Relaxed point defects in Cu2HgSnSe4 (I-42m)

Each is one defect in a periodic cell, named by the atoms that it adds and removes. Nearby atoms may have rearranged, and its site needn't be the most stable one. Unless it was free, the lattice is the bulk crystal's, which may come from another functional.

Sn in place of one Cu atom (Cu11Hg6Se24Sn7, charge +1), relaxed in r2SCAN+rVV10:
48
Lattice="2.9174 -8.7522 -5.7078 2.9174 8.7522 -5.7078 8.7522 -2.9174 5.7078" pbc="T T T"
Sn 5.708 2.865 -8.713
Cu 5.826 -2.935 -8.558
Cu 8.773 -0.12 -8.469
Se 4.413 -4.456 -7.359
Se 7.229 -1.466 -7.3
Se 4.171 1.18 -7.032
Sn 5.943 -5.828 -5.805
Hg 3.056 -2.795 -5.833
Hg 8.786 -2.931 -5.676
Sn 5.824 5.885 -5.663
Sn 5.885 -0.075 -5.603
Hg 8.856 2.835 -5.599
Se 4.686 -7.532 -4.354
Se 7.26 -4.43 -4.088
Se 13.103 -4.431 -4.084
Se 10.274 -1.385 -4.087
Se 4.431 -1.474 -4.01
Se 7.281 1.413 -4.043
Se 4.453 4.433 -4.045
Cu 8.719 -5.863 -2.86
Cu 11.623 -2.975 -2.924
Cu 2.95 0.006 -2.859
Cu 5.886 2.938 -2.854
Cu 5.927 -2.906 -2.841
Cu 8.792 0.008 -2.843
Cu 11.556 3.03 -2.734
Se 7.255 -7.329 -1.678
Se 10.12 -4.356 -1.67
Se 1.539 -1.51 -1.652
Se 4.414 1.481 -1.686
Se 10.15 -10.126 -1.64
Se 7.388 -1.479 -1.606
Se 10.172 1.503 -1.584
Se 7.353 4.356 -1.619
Se 4.478 -4.254 -1.468
Sn 8.678 -8.719 -0.072
Hg 11.565 5.766 -0.112
Sn 8.776 -2.928 0.002
Hg 5.837 -0.03 -0.011
Sn 8.726 2.921 0.014
Hg 11.579 0.1 0.153
Se 9.87 -6.932 1.331
Se 7.299 -4.261 1.639
Se 4.368 -1.496 1.633
Se 7.304 1.501 1.62
Se 10.151 -1.524 1.678
Cu 8.731 0.016 2.816
Cu 5.822 -2.888 2.859

Sn in place of one Cu atom (Cu11Hg6Se24Sn7, charge +2, atomic moments summing to 0.7 μB), relaxed in r2SCAN+rVV10:
48
Lattice="2.9174 -8.7522 -5.7078 2.9174 8.7522 -5.7078 8.7522 -2.9174 5.7078" pbc="T T T"
Cu 5.833 -2.934 -8.564
Sn 5.813 2.904 -8.573
Cu 8.755 -0.047 -8.498
Se 4.409 -4.447 -7.366
Se 7.243 -1.452 -7.323
Se 4.205 1.253 -7.118
Sn 5.926 -5.791 -5.794
Hg 3.057 -2.807 -5.825
Sn 11.593 -0.06 -5.793
Hg 8.77 -2.945 -5.694
Sn 5.898 -0.073 -5.634
Hg 8.886 2.781 -5.567
Sn 5.799 5.903 -5.639
Se 4.557 -7.452 -4.31
Se 7.26 -4.428 -4.072
Se 13.08 -4.44 -4.066
Se 10.232 -1.4 -4.079
Se 4.437 4.418 -4.05
Se 4.408 -1.434 -4.039
Se 7.237 1.434 -4.045
Cu 8.76 -5.856 -2.885
Cu 11.607 -2.959 -2.906
Cu 5.916 -2.87 -2.888
Cu 2.933 0.017 -2.852
Cu 8.752 0.025 -2.864
Cu 5.85 2.937 -2.818
Cu 11.625 2.97 -2.782
Se 10.172 -10.151 -1.669
Se 7.31 -7.319 -1.667
Se 1.532 -1.504 -1.65
Se 10.133 -4.363 -1.645
Se 7.367 -1.467 -1.615
Se 4.378 1.48 -1.647
Se 10.155 1.509 -1.619
Se 7.347 4.358 -1.63
Se 4.531 -4.205 -1.438
Hg 11.502 5.701 -0.125
Sn 8.762 -2.916 -0.011
Hg 5.844 -0.021 0.009
Sn 8.72 2.92 0
Hg 11.532 0.147 0.135
Se 9.994 -7.134 1.418
Se 7.338 -4.298 1.641
Se 4.35 -1.477 1.65
Se 10.17 -1.528 1.644
Se 7.332 1.486 1.617
Cu 5.832 -2.904 2.843
Cu 8.759 -0.009 2.805

Sn in place of one Hg atom (Cu12Hg5Se24Sn7, charge +2), loosely relaxed in r2SCAN+rVV10:
48
Lattice="2.9174 -8.7522 -5.7078 2.9174 8.7522 -5.7078 8.7522 -2.9174 5.7078" pbc="T T T"
Cu 5.827 -2.88 -8.576
Cu 8.713 -0.018 -8.537
Se 4.393 -4.398 -7.366
Se 7.234 -1.427 -7.289
Se 4.424 1.416 -7.326
Sn 5.883 -5.79 -5.795
Hg 2.921 -2.904 -5.7
Hg 8.741 -2.941 -5.689
Sn 5.82 0.007 -5.684
Sn 11.609 0.035 -5.653
Hg 2.915 2.893 -5.703
Hg 8.733 2.9 -5.702
Sn 5.889 5.767 -5.651
Sn 2.921 8.741 -5.71
Se 4.392 -7.274 -4.135
Se 7.222 -4.438 -4.067
Se 13.098 -4.373 -4.119
Se 4.399 -1.422 -4.072
Se 10.227 -1.43 -4.064
Se 7.251 1.427 -4.079
Se 4.389 4.413 -4.065
Cu 2.912 -5.844 -2.868
Cu 8.737 -5.834 -2.859
Cu 5.846 -2.904 -2.86
Cu 2.915 0.009 -2.861
Cu 8.748 0.015 -2.857
Cu 5.834 2.923 -2.858
Cu 11.669 -2.909 -2.841
Se 4.336 -4.333 -1.656
Se 10.199 -10.2 -1.577
Se 7.33 -7.349 -1.649
Se 10.18 -4.36 -1.646
Se 1.491 -1.472 -1.58
Se 7.335 -1.492 -1.636
Se 4.361 1.472 -1.629
Se 10.202 1.493 -1.64
Se 7.329 4.343 -1.622
Sn 8.721 2.859 -0.057
Sn 8.767 -2.913 -0.039
Hg 5.858 -0.03 0.014
Se 10.172 -7.32 1.633
Se 7.337 -4.328 1.581
Se 10.164 -1.512 1.614
Se 7.336 1.504 1.644
Se 4.339 -1.491 1.652
Cu 8.756 -5.793 2.843
Cu 5.857 -2.926 2.844
Cu 8.756 -0.019 2.839

Hg in place of one Cu atom (Cu31Hg17Se64Sn16, charge +1), relaxed in r2SCAN+rVV10:
128
Lattice="0 -11.6696 -11.4155 -11.6696 0 -11.4155 11.6696 0 -11.4155" pbc="T T T"
Se -1.566 -10.38 -30.021
Hg 3.013 -8.851 -28.475
Sn -0.017 -5.794 -28.477
Se -4.418 -10.27 -26.892
Se 1.41 -10.251 -26.878
Se -1.411 -7.251 -26.88
Cu 5.831 -8.761 -25.693
Cu -2.92 -5.828 -25.663
Cu 0.011 -8.741 -25.635
Se -7.318 -10.169 -24.482
Se -4.325 -7.345 -24.45
Se -1.505 -10.163 -24.443
Se 4.336 -10.161 -24.448
Se 1.529 -7.331 -24.442
Se -1.505 -4.321 -24.447
Sn 8.702 -8.775 -22.863
Sn -8.7 -8.741 -22.865
Hg -0.011 -5.845 -22.852
Sn -2.917 -8.754 -22.813
Sn 2.922 -8.761 -22.812
Sn -2.938 -2.939 -22.821
Sn 2.913 -2.93 -22.811
Se -10.038 -10.362 -21.363
Se -4.327 -10.191 -21.21
Se 1.496 -10.171 -21.201
Se 7.308 -10.167 -21.21
Se -7.31 -7.343 -21.211
Se -1.499 -7.336 -21.201
Se 4.325 -7.32 -21.206
Se -4.342 -4.352 -21.199
Se 1.482 -4.339 -21.203
Se -1.516 -1.524 -21.2
Cu 2.926 -11.652 -19.974
Cu -5.812 -8.772 -19.987
Cu -0.001 -8.754 -19.972
Cu 5.809 -8.744 -19.98
Cu -2.928 -5.857 -19.973
Cu 2.896 -5.835 -19.974
Cu -0.021 -2.947 -19.96
Cu 8.685 -5.755 -19.914
Cu 5.825 -2.918 -19.944
Cu 2.97 -0.078 -19.919
Se -7.216 -10.284 -18.748
Se -1.402 -10.265 -18.744
Se 4.431 -10.257 -18.74
Se -4.43 -7.259 -18.743
Se 1.404 -7.249 -18.743
Se 7.214 -7.231 -18.742
Se -7.214 -4.407 -18.736
Se -1.425 -4.447 -18.741
Se 4.411 -4.433 -18.748
Se -4.442 -1.431 -18.737
Se 1.4 -1.437 -18.739
Se -10.091 -7.128 -18.596
Hg -2.913 -8.767 -17.15
Hg 2.916 -8.749 -17.147
Hg 8.669 -8.667 -17.065
Sn -5.825 -5.84 -17.109
Sn 0.003 -5.837 -17.109
Sn 5.817 -5.818 -17.097
Hg -2.913 -2.925 -17.148
Hg 2.932 -2.929 -17.133
Hg 8.736 -2.915 -17.134
Sn -5.835 -0.004 -17.109
Sn 0.024 -0.046 -17.065
Sn 5.85 -0.027 -17.101
Se -4.418 -10.253 -15.502
Se 1.43 -10.263 -15.505
Se 4.412 -7.254 -15.498
Se -7.251 -7.234 -15.478
Se -1.433 -7.248 -15.507
Se -10.244 -4.395 -15.475
Se -4.418 -4.408 -15.502
Se 1.416 -4.409 -15.497
Se 7.256 -4.414 -15.489
Se -7.246 -1.432 -15.505
Se -1.424 -1.439 -15.48
Se 4.407 -1.421 -15.491
Cu 0 -8.753 -14.322
Cu 5.845 -8.74 -14.277
Cu -2.926 -5.828 -14.278
Cu 2.916 -5.828 -14.279
Cu -5.821 -2.909 -14.266
Cu 0.011 -2.915 -14.254
Cu 5.834 -2.915 -14.267
Cu 11.664 -2.909 -14.258
Cu -8.733 -0.009 -14.284
Cu -8.738 -5.809 -14.245
Cu -2.908 -0.008 -14.248
Cu 2.926 -0.002 -14.245
Se -1.511 -10.146 -13.071
Se 1.513 -7.365 -13.07
Se -4.343 -7.34 -13.064
Se -1.523 -4.318 -13.054
Se -10.137 -1.516 -13.056
Se -7.327 -4.312 -13.031
Se 4.328 -4.331 -13.042
Se -4.319 -1.512 -13.031
Se 1.517 -1.514 -13.029
Se 7.347 -1.51 -13.042
Hg 0.108 -5.746 -11.524
Hg 11.559 -0.105 -11.531
Hg -5.839 -5.849 -11.441
Hg 5.847 -5.823 -11.45
Sn -2.912 -2.915 -11.393
Sn 2.944 -2.907 -11.403
Hg -5.831 0.001 -11.444
Hg 0.012 -0.002 -11.434
Hg 5.828 -0.025 -11.448
Se -1.643 -7.145 -9.941
Se -4.374 -4.313 -9.8
Se 1.518 -4.318 -9.783
Se -7.308 -1.521 -9.801
Se -1.485 -1.501 -9.785
Se 4.343 -1.487 -9.779
Hg 0.008 -8.745 -8.613
Cu 2.996 -5.788 -8.609
Cu 5.842 -2.917 -8.58
Cu -2.899 -0.004 -8.558
Cu 8.683 -0.049 -8.615
Cu 0.023 -2.895 -8.545
Se -1.398 -4.406 -7.323
Se -4.415 -1.412 -7.335
Se 1.43 -1.398 -7.323
Hg 2.922 -2.922 -5.732
Sn -0.001 -0.009 -5.693
Se -1.424 -1.426 -4.083
Cu -2.921 -0.006 -2.865

Cu in place of one Hg atom (Cu33Hg15Se64Sn16, charge -1), relaxed in r2SCAN+rVV10:
128
Lattice="0 -11.6696 -11.4155 -11.6696 0 -11.4155 11.6696 0 -11.4155" pbc="T T T"
Se -1.399 -10.269 -30.167
Se -4.434 -10.235 -26.912
Se 1.419 -10.241 -26.909
Se -1.429 -7.239 -26.914
Cu -2.934 -11.652 -25.685
Cu 2.93 -11.657 -25.682
Cu -0.002 -8.731 -25.685
Cu -2.908 -5.811 -25.66
Se -7.37 -10.163 -24.453
Se -1.508 -10.153 -24.456
Se -4.327 -7.341 -24.453
Se 1.514 -7.334 -24.451
Se -1.5 -4.302 -24.452
Se 4.34 -10.154 -24.448
Hg 5.868 -11.668 -22.855
Hg 0.006 -5.808 -22.854
Sn -8.817 -8.811 -22.796
Sn -2.92 -8.751 -22.814
Sn 2.924 -8.748 -22.818
Hg -5.834 -5.845 -22.828
Sn -2.858 -2.867 -22.789
Se -10.319 -10.298 -21.355
Se -1.368 -1.378 -21.337
Se -4.356 -10.168 -21.215
Se 1.495 -10.165 -21.208
Se 7.362 -10.177 -21.212
Se -7.367 -7.354 -21.216
Se -1.498 -7.322 -21.208
Se 4.346 -7.327 -21.21
Se -4.321 -4.311 -21.216
Se 1.494 -4.314 -21.208
Cu -2.929 -11.653 -19.978
Cu -8.828 -11.626 -20.044
Cu 2.933 -11.649 -19.972
Cu -11.634 -8.8 -20.027
Cu -5.867 -8.761 -19.972
Cu 5.865 -8.755 -20.001
Cu 0.009 -8.731 -19.97
Cu -2.916 -5.814 -19.975
Cu 2.921 -5.811 -19.998
Cu -5.814 -2.899 -19.969
Cu -0.036 -2.873 -20.019
Cu -2.859 -0.039 -20.031
Se -7.275 -10.281 -18.766
Se -1.403 -10.255 -18.752
Se 4.452 -10.252 -18.751
Se -10.27 -7.265 -18.761
Se -4.434 -7.242 -18.761
Se 7.255 -7.241 -18.75
Se -7.236 -4.432 -18.765
Se -1.399 -4.409 -18.756
Se -4.395 -1.396 -18.757
Se 1.422 -7.223 -18.748
Se 4.431 -4.417 -18.749
Se 1.403 -1.405 -18.749
Hg 2.914 -8.768 -17.154
Hg 8.766 -8.767 -17.151
Hg -2.925 -8.749 -17.151
Sn -5.833 -11.654 -17.109
Hg -8.739 -8.747 -17.148
Sn -11.656 -5.831 -17.11
Sn -5.834 -5.836 -17.108
Sn -0.01 -5.839 -17.103
Sn 5.841 -5.833 -17.11
Hg -2.923 -2.933 -17.141
Hg 2.912 -2.908 -17.149
Sn -5.837 -0.019 -17.105
Sn 0.002 -0.002 -17.108
Se -4.39 -10.254 -15.479
Se 1.418 -10.247 -15.496
Se -1.414 -7.281 -15.48
Se -7.257 -7.246 -15.484
Se 4.404 -7.248 -15.5
Se -10.262 -4.38 -15.481
Se -4.424 -4.417 -15.478
Se 1.418 -4.412 -15.491
Se 7.261 -4.403 -15.499
Se -7.296 -1.406 -15.478
Se -1.433 -1.412 -15.495
Se 4.422 -1.418 -15.495
Cu -5.813 -8.743 -14.266
Cu -2.908 -5.851 -14.264
Cu -8.76 -5.803 -14.268
Cu -5.862 -2.901 -14.272
Cu -0.004 -2.905 -14.269
Cu -2.86 -11.628 -14.217
Cu -0.036 -8.803 -14.214
Cu 5.81 -8.749 -14.249
Cu 2.919 -5.826 -14.248
Cu -11.632 -2.855 -14.215
Cu 5.858 -2.898 -14.247
Cu -8.822 -0.041 -14.203
Se -4.293 -7.366 -13.02
Se 1.512 -7.359 -13.045
Se -7.369 -4.295 -13.021
Se -1.504 -4.326 -13.035
Se 4.34 -4.32 -13.03
Se -4.332 -1.506 -13.04
Se 1.518 -1.505 -13.041
Se 7.375 -1.503 -13.035
Se -1.361 -10.304 -12.897
Se -10.316 -1.364 -12.884
Hg -5.834 -5.835 -11.475
Sn -2.846 -8.818 -11.433
Hg -0.001 -5.871 -11.447
Sn -8.82 -2.853 -11.432
Sn -2.921 -2.918 -11.407
Sn 2.922 -2.917 -11.397
Hg -5.867 -0.009 -11.443
Hg 0.001 -0.002 -11.443
Cu 11.645 -0.012 -11.418
Se -1.496 -7.35 -9.794
Se -4.351 -4.332 -9.801
Se 1.484 -4.334 -9.8
Se -7.367 -1.485 -9.796
Se -1.507 -1.487 -9.793
Se 4.343 -1.487 -9.792
Cu -2.915 -5.837 -8.589
Cu 2.899 -5.843 -8.565
Cu -5.857 -2.898 -8.588
Cu -0.003 -2.904 -8.559
Se -1.406 -4.434 -7.345
Se -4.439 -1.404 -7.342
Se 1.419 -1.4 -7.335
Hg -2.906 -2.906 -5.748
Hg 2.93 -2.931 -5.739
Sn 0.003 0.001 -5.693
Se -1.422 -1.415 -4.085

One Cu vacancy (Cu31Hg16Se64Sn16, charge -1), relaxed in r2SCAN+rVV10:
127
Lattice="0 -11.6696 -11.4155 -11.6696 0 -11.4155 11.6696 0 -11.4155" pbc="T T T"
Cu -2.88 -11.637 -31.327
Se -1.298 -10.236 -30.23
Hg -2.828 -8.831 -28.631
Sn 5.82 -11.653 -28.531
Se 1.412 -10.259 -26.944
Se -4.396 -10.229 -26.932
Se -1.423 -7.243 -26.948
Cu -8.755 -11.656 -25.664
Cu -2.911 -11.663 -25.692
Cu 2.9 -11.667 -25.701
Cu 8.755 -11.651 -25.661
Cu 5.813 -8.754 -25.687
Cu -5.815 -8.745 -25.686
Cu -0.004 -8.748 -25.726
Cu 2.902 -5.835 -25.695
Se -1.497 -10.157 -24.46
Se 4.315 -10.174 -24.453
Se 1.499 -7.351 -24.462
Se -4.311 -7.333 -24.455
Se -1.503 -4.328 -24.455
Se -7.326 -10.152 -24.445
Hg 0.005 -5.837 -22.852
Hg 5.84 -11.665 -22.838
Hg -11.583 -11.585 -22.765
Sn -8.76 -8.783 -22.788
Sn -2.916 -8.761 -22.821
Sn 2.916 -8.75 -22.821
Sn 8.761 -8.727 -22.788
Hg -5.835 -5.849 -22.839
Sn -2.903 -2.911 -22.815
Sn 2.911 -2.913 -22.825
Se -4.346 -10.168 -21.201
Se 1.496 -10.174 -21.206
Se 7.335 -10.184 -21.204
Se -7.337 -7.322 -21.205
Se -1.5 -7.332 -21.207
Se 4.342 -7.339 -21.202
Se -4.334 -4.332 -21.206
Se 1.494 -4.335 -21.207
Se -1.497 -1.476 -21.209
Se -10.223 -10.039 -21.127
Cu -8.804 -11.615 -20.042
Cu -5.855 -8.755 -19.963
Cu 0.001 -8.751 -19.972
Cu 5.857 -8.75 -19.966
Cu -2.915 -5.829 -19.969
Cu 2.924 -5.831 -19.975
Cu -5.836 -2.92 -19.967
Cu 0.001 -2.894 -19.978
Cu -8.787 -5.872 -19.912
Se -10.371 -7.275 -18.818
Se -7.274 -10.256 -18.741
Se -1.409 -10.262 -18.74
Se 4.432 -10.26 -18.738
Se -4.423 -7.248 -18.736
Se 1.416 -7.246 -18.739
Se 7.273 -7.248 -18.739
Se -7.246 -4.434 -18.742
Se -1.402 -4.419 -18.743
Se 4.434 -4.427 -18.741
Se -4.418 -1.41 -18.742
Se 1.423 -1.402 -18.74
Hg -8.844 -8.681 -17.213
Hg -2.915 -8.755 -17.128
Hg 2.922 -8.761 -17.13
Sn 5.846 -5.853 -17.116
Sn -11.637 -5.84 -17.139
Sn -5.843 -5.844 -17.101
Sn -0.004 -5.842 -17.105
Hg -2.918 -2.925 -17.13
Hg 2.91 -2.918 -17.148
Sn -5.823 -0.001 -17.104
Sn -0.038 -0.003 -17.133
Se -4.42 -10.247 -15.492
Se 1.411 -10.242 -15.485
Se -7.283 -7.272 -15.514
Se -1.415 -7.262 -15.482
Se 4.414 -7.257 -15.492
Se -10.264 -4.397 -15.495
Se -4.418 -4.427 -15.488
Se 1.427 -4.427 -15.495
Se 7.248 -4.412 -15.502
Se -7.258 -1.41 -15.491
Se -1.417 -1.439 -15.488
Se 4.412 -1.419 -15.5
Cu 8.764 -5.832 -14.289
Cu -5.836 -2.915 -14.262
Cu 0.004 -2.941 -14.255
Cu 5.836 -2.911 -14.268
Cu 0.002 -8.75 -14.22
Cu -2.914 -5.845 -14.244
Cu 2.919 -5.845 -14.247
Se -1.51 -10.164 -13.002
Se -4.342 -7.355 -13.03
Se 1.52 -7.339 -13.005
Se -1.485 -4.354 -13.007
Se -7.35 -4.331 -13.038
Se 4.335 -4.325 -13.033
Se -10.182 -1.485 -13.016
Se -4.319 -1.506 -13.037
Se 1.506 -1.511 -13.039
Se 7.344 -1.509 -13.035
Hg -5.832 -5.836 -11.432
Sn -2.915 -2.93 -11.407
Sn 2.905 -2.931 -11.399
Hg -5.835 -0.008 -11.431
Hg -0.002 -0.007 -11.437
Hg -0.072 -5.934 -11.347
Se 1.496 -4.36 -9.792
Se -4.342 -4.331 -9.785
Se -7.355 -1.484 -9.792
Se -1.499 -1.503 -9.794
Se 4.331 -1.505 -9.791
Se -1.47 -7.446 -9.709
Cu -2.886 -5.866 -8.623
Cu -5.849 -2.901 -8.567
Cu 0.002 -2.939 -8.565
Cu -2.919 -0.001 -8.56
Cu 2.921 -0.001 -8.554
Se -1.421 -4.43 -7.327
Se -4.433 -1.403 -7.324
Se 1.409 -1.419 -7.329
Hg -2.911 -2.921 -5.733
Hg 2.922 -2.925 -5.718
Sn 0.007 -0.002 -5.692
Se -1.434 -1.405 -4.081
Cu -0.009 -2.893 -2.846
